Relaxed structures: I4/mmm La2BiO2(101) on P-3m1 Ce2N2Se(01-11)

2 cells of La2BiO2(101) on 2 of Ce2N2Se(01-11), with [11-1] along [2-1-10]; the film is strained by +3.4% and −1.6% in the plane and −0.5% along its normal. The learned potential PET-MAD placed the film on the substrate, for up to three pairs of terminations. DFT then relaxed up to 6 Å on each side of the interface, with the rest of the substrate held and the rest of the film rigid, and the same atoms of each slab alone.

The interface (6 Bi, 32 Ce, 12 La, 32 N, 12 O and 16 Se atoms), relaxed in r2SCAN+rVV10:
110
Lattice="-7.8356 0 0 1.9589 -7.7468 0 0 0 48" pbc="T T F"
N -5.877 -1.609 6.941
N -1.959 -1.609 6.941
Se -5.874 -5.062 7.418
Se -1.956 -5.062 7.418
Ce -3.917 -2.626 7.487
Ce 0 -2.626 7.487
Ce -3.918 -7.41 7.829
Ce -0.001 -7.41 7.829
N -3.916 -0.583 8.605
N 0.001 -0.583 8.605
N -3.919 -3.199 9.71
N -0.002 -3.199 9.71
Ce -5.878 -4.209 10.468
Ce -1.96 -4.209 10.468
Se -3.915 -6.538 10.649
Se 0.003 -6.538 10.649
Ce -3.917 -1.147 10.798
Ce 0 -1.147 10.798
N -5.877 -2.168 11.517
N -1.959 -2.168 11.517
N -5.877 -4.723 12.781
N -1.959 -4.723 12.781
Ce -3.918 -5.713 13.557
Ce 0 -5.713 13.557
Se -3.918 -0.317 13.67
Se 0 -0.317 13.67
Ce -5.877 -2.667 13.782
Ce -1.959 -2.667 13.782
N -3.918 -3.658 14.558
N 0 -3.658 14.558
N -3.918 -6.209 15.831
N 0 -6.209 15.831
Ce -5.877 -7.199 16.607
Ce -1.959 -7.199 16.607
Se -5.877 -1.803 16.72
Se -1.959 -1.803 16.72
Ce -3.918 -4.153 16.833
Ce 0 -4.153 16.833
N -5.877 -5.144 17.608
N -1.959 -5.144 17.608
N -5.877 -7.695 18.881
N -1.959 -7.695 18.881
Ce -5.877 -0.938 19.657
Ce -1.959 -0.938 19.657
Se -3.918 -3.289 19.77
Se 0 -3.289 19.77
Ce -5.877 -5.639 19.883
Ce -1.959 -5.639 19.883
N -3.918 -6.63 20.658
N 0 -6.63 20.658
N -5.877 -1.434 21.932
N -1.959 -1.434 21.932
Ce -3.918 -2.424 22.707
Ce 0 -2.424 22.707
Se -5.877 -4.775 22.82
Se -1.959 -4.775 22.82
Ce -3.918 -7.125 22.933
Ce 0 -7.125 22.933
N -3.918 -0.369 23.709
N 0 -0.369 23.709
N -3.927 -2.92 24.989
N 0.006 -2.919 24.982
Ce -5.883 -3.907 25.74
Ce -1.953 -3.927 25.711
Se -3.927 -6.27 25.892
Se 0.008 -6.276 25.892
Ce -3.929 -0.882 25.982
Ce 0.009 -0.874 25.974
N -5.894 -1.852 26.786
N -1.946 -1.859 26.761
N -5.925 -4.463 28.038
N -1.877 -4.45 27.958
Ce -0.012 -5.373 28.744
Ce -3.962 -5.404 28.759
Ce -1.889 -2.409 28.936
Se -1.923 -7.724 29.021
Ce -5.9 -2.404 29.075
Se -0.078 -0.012 29.403
N -3.829 -3.357 29.565
N -0.039 -3.478 29.937
O -4.216 -5.766 31.128
O -5.543 -2.006 31.336
La -2.949 -7.559 31.813
La -3.87 -3.621 31.917
La 0.416 -2.554 32.594
La 1.487 -6.392 32.688
O -5.811 -4.206 33.078
O -6.791 -0.275 33.083
Bi -1.788 -5.253 34.089
Bi -2.754 -1.236 34.056
O -5.875 -6.265 34.982
O -6.862 -2.401 34.986
La -5.265 -4.041 35.448
La -6.231 -0.191 35.44
La 0.191 -6.715 36.615
La -0.789 -2.842 36.615
O 0.863 -4.494 36.916
O -0.117 -0.621 36.916
Bi -3.109 -5.545 38.145
Bi -4.088 -1.671 38.145
O 0.747 -6.582 38.871
O -0.233 -2.708 38.871
La -6.412 -4.349 39.277
La -7.391 -0.475 39.277
La -0.724 -6.96 40.669
La -1.703 -3.086 40.669
O -0.171 -4.765 40.9
O -1.151 -0.892 40.9
Bi -3.916 -5.75 41.061
Bi -4.896 -1.876 41.061

The slab of P-3m1 Ce2N2Se(01-11) alone (32 Ce, 32 N and 16 Se atoms), relaxed in r2SCAN+rVV10:
80
Lattice="-7.8356 0 0 1.9589 -7.7468 0 0 0 35.84" pbc="T T F"
N -5.877 -1.609 6.618
N -1.959 -1.609 6.618
Se -5.874 -5.062 7.095
Se -1.956 -5.062 7.095
Ce -3.917 -2.626 7.164
Ce 0 -2.626 7.164
Ce -3.918 -7.41 7.505
Ce -0.001 -7.41 7.505
N -3.916 -0.583 8.282
N 0.001 -0.583 8.282
N -3.919 -3.199 9.386
N -0.002 -3.199 9.386
Ce -5.878 -4.209 10.144
Ce -1.96 -4.209 10.144
Se -3.915 -6.538 10.325
Se 0.003 -6.538 10.325
Ce -3.917 -1.147 10.474
Ce 0 -1.147 10.474
N -5.877 -2.168 11.193
N -1.959 -2.168 11.193
N -5.877 -4.723 12.458
N -1.959 -4.723 12.458
Ce -3.918 -5.713 13.233
Ce 0 -5.713 13.233
Se -3.918 -0.317 13.346
Se 0 -0.317 13.346
Ce -5.877 -2.667 13.459
Ce -1.959 -2.667 13.459
N -3.918 -3.658 14.235
N 0 -3.658 14.235
N -3.918 -6.209 15.508
N 0 -6.209 15.508
Ce -5.877 -7.199 16.283
Ce -1.959 -7.199 16.283
Se -5.877 -1.803 16.396
Se -1.959 -1.803 16.396
Ce -3.918 -4.153 16.509
Ce 0 -4.153 16.509
N -5.877 -5.144 17.285
N -1.959 -5.144 17.285
N -5.877 -7.695 18.558
N -1.959 -7.695 18.558
Ce -5.877 -0.938 19.334
Ce -1.959 -0.938 19.334
Se -3.918 -3.289 19.446
Se 0 -3.289 19.446
Ce -5.877 -5.639 19.559
Ce -1.959 -5.639 19.559
N -3.918 -6.63 20.335
N 0 -6.63 20.335
N -5.877 -1.434 21.608
N -1.959 -1.434 21.608
Ce -3.918 -2.424 22.384
Ce 0 -2.424 22.384
Se -5.877 -4.775 22.497
Se -1.959 -4.775 22.497
Ce -3.918 -7.125 22.61
Ce 0 -7.125 22.61
N -3.918 -0.369 23.385
N 0 -0.369 23.385
N -3.918 -2.923 24.648
N 0 -2.923 24.648
Ce -5.877 -3.922 25.391
Ce -1.959 -3.922 25.391
Se -3.918 -6.281 25.525
Se 0 -6.281 25.525
Ce -3.918 -0.894 25.691
Ce 0 -0.893 25.691
N -5.877 -1.881 26.441
N -1.959 -1.881 26.441
N -5.877 -4.502 27.607
N -1.959 -4.502 27.607
Ce -3.918 -5.416 28.353
Ce -0.001 -5.416 28.353
Ce -5.877 -2.453 28.698
Ce -1.96 -2.453 28.698
Se -3.918 -0.013 28.752
Se 0 -0.013 28.752
N -3.918 -3.448 29.234
N 0 -3.449 29.234

The strained slab of I4/mmm La2BiO2(101) alone (6 Bi, 12 La and 12 O atoms), relaxed in r2SCAN+rVV10:
30
Lattice="-7.8356 0 0 1.9589 -7.7468 0 0 0 23.04" pbc="T T F"
O -4.676 -5.956 6.655
O -5.655 -2.082 6.655
La -3.146 -7.628 7.12
La -4.125 -3.754 7.12
La 1.386 -6.409 8.249
La 0.407 -2.536 8.249
O -5.801 -4.183 8.566
O -6.78 -0.309 8.566
Bi -1.848 -5.204 9.25
Bi -2.827 -1.332 9.25
O -5.837 -6.255 10.457
O -6.816 -2.382 10.457
La -5.183 -4.029 10.895
La -6.162 -0.156 10.895
La 0.164 -6.716 11.999
La -0.816 -2.843 11.999
O 0.836 -4.495 12.3
O -0.143 -0.622 12.3
Bi -3.136 -5.546 13.529
Bi -4.115 -1.672 13.529
O 0.72 -6.583 14.255
O -0.259 -2.709 14.255
La -6.439 -4.35 14.66
La -7.418 -0.476 14.66
La -0.75 -6.961 16.052
La -1.73 -3.087 16.052
O -0.198 -4.766 16.284
O -1.177 -0.893 16.284
Bi -3.943 -5.751 16.445
Bi -4.923 -1.877 16.445

The interface (6 Bi, 32 Ce, 12 La, 32 N, 12 O and 16 Se atoms), relaxed in r2SCAN+rVV10:
110
Lattice="-7.8356 0 0 1.9589 -7.7468 0 0 0 48" pbc="T T F"
N -5.877 -1.609 6.668
N -1.959 -1.609 6.668
Se -5.874 -5.062 7.145
Se -1.956 -5.062 7.145
Ce -3.917 -2.626 7.214
Ce 0 -2.626 7.214
Ce -3.918 -7.41 7.555
Ce -0.001 -7.41 7.555
N -3.916 -0.583 8.332
N 0.001 -0.583 8.332
N -3.919 -3.199 9.436
N -0.002 -3.199 9.436
Ce -5.878 -4.209 10.194
Ce -1.96 -4.209 10.194
Se -3.915 -6.538 10.375
Se 0.003 -6.538 10.375
Ce -3.917 -1.147 10.524
Ce 0 -1.147 10.524
N -5.877 -2.168 11.243
N -1.959 -2.168 11.243
N -5.877 -4.723 12.508
N -1.959 -4.723 12.508
Ce -3.918 -5.713 13.283
Ce 0 -5.713 13.283
Se -3.918 -0.317 13.396
Se 0 -0.317 13.396
Ce -5.877 -2.667 13.509
Ce -1.959 -2.667 13.509
N -3.918 -3.658 14.284
N 0 -3.658 14.284
N -3.918 -6.209 15.558
N 0 -6.209 15.558
Ce -5.877 -7.199 16.333
Ce -1.959 -7.199 16.333
Se -5.877 -1.803 16.446
Se -1.959 -1.803 16.446
Ce -3.918 -4.153 16.559
Ce 0 -4.153 16.559
N -5.877 -5.144 17.335
N -1.959 -5.144 17.335
N -5.877 -7.695 18.608
N -1.959 -7.695 18.608
Ce -5.877 -0.938 19.384
Ce -1.959 -0.938 19.384
Se -3.918 -3.289 19.497
Se 0 -3.289 19.497
Ce -5.877 -5.639 19.609
Ce -1.959 -5.639 19.609
N -3.918 -6.63 20.385
N 0 -6.63 20.385
N -5.877 -1.434 21.658
N -1.959 -1.434 21.658
Ce -3.918 -2.424 22.434
Ce 0 -2.424 22.434
Se -5.877 -4.775 22.547
Se -1.959 -4.775 22.547
Ce -3.918 -7.125 22.66
Ce 0 -7.125 22.66
N -3.918 -0.369 23.435
N 0 -0.369 23.435
N -3.901 -2.923 24.711
N -0.013 -2.919 24.704
Ce -5.885 -3.923 25.426
Ce -1.942 -3.902 25.483
Se -3.909 -6.266 25.568
Se -0.004 -6.27 25.622
Ce -3.898 -0.882 25.72
Ce -0.018 -0.872 25.719
N -5.88 -1.855 26.456
N -1.95 -1.866 26.532
N -5.877 -4.466 27.664
N -1.908 -4.481 27.752
Ce -3.906 -5.411 28.352
Ce -0.015 -5.377 28.543
Se 1.937 -7.705 28.726
Ce -5.836 -2.401 28.654
Se -3.924 -0.003 28.766
Ce -1.94 -2.377 28.863
N -3.89 -3.387 29.282
N 0.061 -3.356 29.412
O -0.283 -5.67 31.36
Bi -4.411 -4.454 31.422
O -1.458 -1.782 31.423
Bi -5.378 -0.703 31.593
La 1.253 -7.336 31.751
La 0.249 -3.412 31.811
La -1.855 -6.034 33.175
La -2.874 -2.157 33.247
O -0.215 -7.673 33.605
O -1.231 -3.827 33.628
Bi -5.272 -5.017 34.44
Bi -6.288 -1.057 34.457
O -1.385 -5.939 35.554
O -2.346 -2.053 35.587
La 0.285 -7.56 35.912
La -0.692 -3.711 35.918
La -3.195 -6.4 36.966
La -4.174 -2.527 36.966
O -2.532 -4.176 37.432
O -3.512 -0.302 37.432
Bi 1.184 -5.265 38.824
Bi 0.204 -1.392 38.824
O -2.675 -6.274 39.353
O -3.655 -2.401 39.353
La -2.022 -4.047 39.67
La -3.002 -0.174 39.67
La -4.267 -6.679 40.876
La -5.247 -2.805 40.876
O -3.736 -4.487 41.309
O -4.716 -0.614 41.309

The strained slab of I4/mmm La2BiO2(101) alone (6 Bi, 12 La and 12 O atoms), relaxed in r2SCAN+rVV10:
30
Lattice="-7.8356 0 0 1.9589 -7.7468 0 0 0 23.04" pbc="T T F"
Bi -4.418 -4.665 6.644
Bi -5.393 -0.819 6.646
O -0.304 -5.664 6.746
O -1.279 -1.779 6.751
La 1.231 -7.328 7.02
La 0.236 -3.461 7.003
La -1.87 -6.067 8.399
La -2.843 -2.188 8.407
O -0.187 -7.695 8.814
O -1.171 -3.828 8.807
Bi -5.238 -4.882 9.5
Bi -6.217 -1.018 9.502
O -1.336 -5.931 10.736
O -2.307 -2.056 10.74
La 0.331 -7.567 11.106
La -0.649 -3.697 11.101
La -3.173 -6.395 12.091
La -4.152 -2.522 12.091
O -2.51 -4.171 12.557
O -3.49 -0.298 12.557
Bi 1.206 -5.261 13.949
Bi 0.226 -1.387 13.949
O -2.653 -6.27 14.477
O -3.633 -2.396 14.477
La -2 -4.043 14.795
La -2.98 -0.169 14.795
La -4.245 -6.674 16.001
La -5.225 -2.8 16.001
O -3.714 -4.482 16.434
O -4.694 -0.609 16.434
